Relaxed surfaces of BaCdS2 (Pnma)

Miller indices refer to the conventional cell with roughly a = 7.3 Å, b = 4.2 Å, c = 14.0 Å. A slab's termination, or an adsorbate's site, needn't be the most stable one. Unless it was free, the lattice is the bulk crystal's, which may come from another functional.

A (101) slab (8 Ba, 8 Cd and 16 S atoms), relaxed in r2SCAN:
32
Lattice="4.1977 0 0 0 15.9348 0 0 0 28.2077" pbc="T T F"
Cd 3.148 5.223 8.442
S 3.148 7.61 8.76
S 1.049 3.988 8.89
Ba 3.148 13.642 9.19
S 1.049 15.816 9.425
S 1.049 11.34 9.557
Cd 3.148 9.901 9.678
Ba 3.148 2.108 10.478
Ba 1.049 6.964 11.058
Cd 1.049 15.107 11.913
S 3.148 9.085 12.219
S 3.148 13.709 12.3
S 3.148 4.925 12.423
S 1.049 1.506 12.838
Ba 1.049 11.391 12.992
Cd 1.049 4.057 13.536
Cd 3.148 8.465 14.672
Ba 3.148 1.131 15.215
S 3.148 11.016 15.369
S 1.049 7.597 15.785
S 1.049 14.748 15.908
S 1.049 3.437 15.989
Cd 3.148 13.35 16.295
Ba 3.148 5.558 17.15
Ba 1.049 10.414 17.73
Cd 1.049 2.621 18.529
S 3.148 1.182 18.65
S 3.148 12.641 18.782
Ba 1.049 14.815 19.018
S 3.148 8.534 19.318
S 1.049 4.912 19.447
Cd 1.049 7.299 19.766

A (001) slab (4 Ba, 4 Cd and 8 S atoms), relaxed in r2SCAN:
16
Lattice="4.1977 0 0 0 7.3743 0 0 0 29.0873" pbc="T T F"
S 1.049 5.719 8.015
Cd 3.148 5.027 9.101
Ba 1.049 0.984 9.618
S 3.148 3.043 10.737
S 3.148 6.797 11.297
Ba 1.049 4.756 12.507
Cd 3.148 1.309 12.923
S 1.049 1.976 14.161
S 3.148 5.398 14.926
Cd 1.049 6.065 16.164
Ba 3.148 2.619 16.581
S 1.049 0.577 17.791
S 1.049 4.331 18.35
Ba 3.148 6.39 19.469
Cd 1.049 2.347 19.987
S 3.148 1.656 21.072

A (102) slab (8 Ba, 8 Cd and 16 S atoms), relaxed in r2SCAN:
32
Lattice="4.1977 0 0 0 20.422 0 0 0 25.4064" pbc="T T F"
S 1.049 18.019 7.84
Ba 3.148 15.787 8.198
Ba 3.148 20.417 8.553
S 1.049 13.52 9.078
S 3.148 3.086 9.194
S 3.148 9.614 9.622
Cd 3.148 12.152 9.672
Cd 3.148 7.223 10.093
Cd 1.049 3.306 10.471
Cd 1.049 17.956 10.498
S 1.049 0.009 10.743
S 1.049 6.313 11.12
S 3.148 16.63 11.114
Ba 1.049 9.845 11.951
S 3.148 12.169 12.339
Ba 1.049 14.535 12.387
Ba 3.148 0.561 13.019
S 1.049 2.927 13.067
Ba 3.148 5.251 13.455
S 3.148 8.784 14.286
S 1.049 18.889 14.293
S 3.148 15.087 14.664
Cd 3.148 11.791 14.936
Cd 3.148 17.563 14.908
Cd 1.049 7.873 15.313
Cd 1.049 2.944 15.735
S 1.049 5.483 15.784
S 1.049 12.01 16.212
S 3.148 1.576 16.328
Ba 1.049 15.102 16.853
Ba 1.049 19.732 17.208
S 3.148 17.499 17.566

A (100) slab (8 Ba, 8 Cd and 16 S atoms), relaxed in r2SCAN with the first 16 atoms held:
32
Lattice="4.1977 0 0 0 14.1258 0 0 0 31.7209" pbc="T T F"
S 1.049 3.681 12.76
Ba 1.049 12.157 13.316
Cd 3.148 8.746 13.428
S 3.148 0.419 13.961
S 1.049 7.482 14.073
Cd 1.049 1.683 14.606
Ba 3.148 5.094 14.717
S 3.148 10.744 15.274
S 1.049 3.382 16.447
Ba 1.049 9.032 17.003
Cd 3.148 12.443 17.115
S 3.148 6.644 17.648
S 1.049 13.707 17.76
Cd 1.049 5.38 18.293
Ba 3.148 1.969 18.405
S 3.148 10.445 18.961
S 3.148 10.79 7.965
Ba 1.049 9.295 9.514
Cd 3.148 12.538 9.58
S 1.049 13.893 10.453
S 3.148 6.735 10.553
Ba 3.148 1.888 11.226
Cd 1.049 6.001 11.625
S 3.148 10.511 11.679
S 1.049 3.615 20.042
Cd 3.148 8.125 20.096
Ba 1.049 12.237 20.495
S 1.049 7.391 21.168
S 3.148 0.233 21.268
Cd 1.049 1.588 22.141
Ba 3.148 4.831 22.207
S 1.049 3.335 23.756
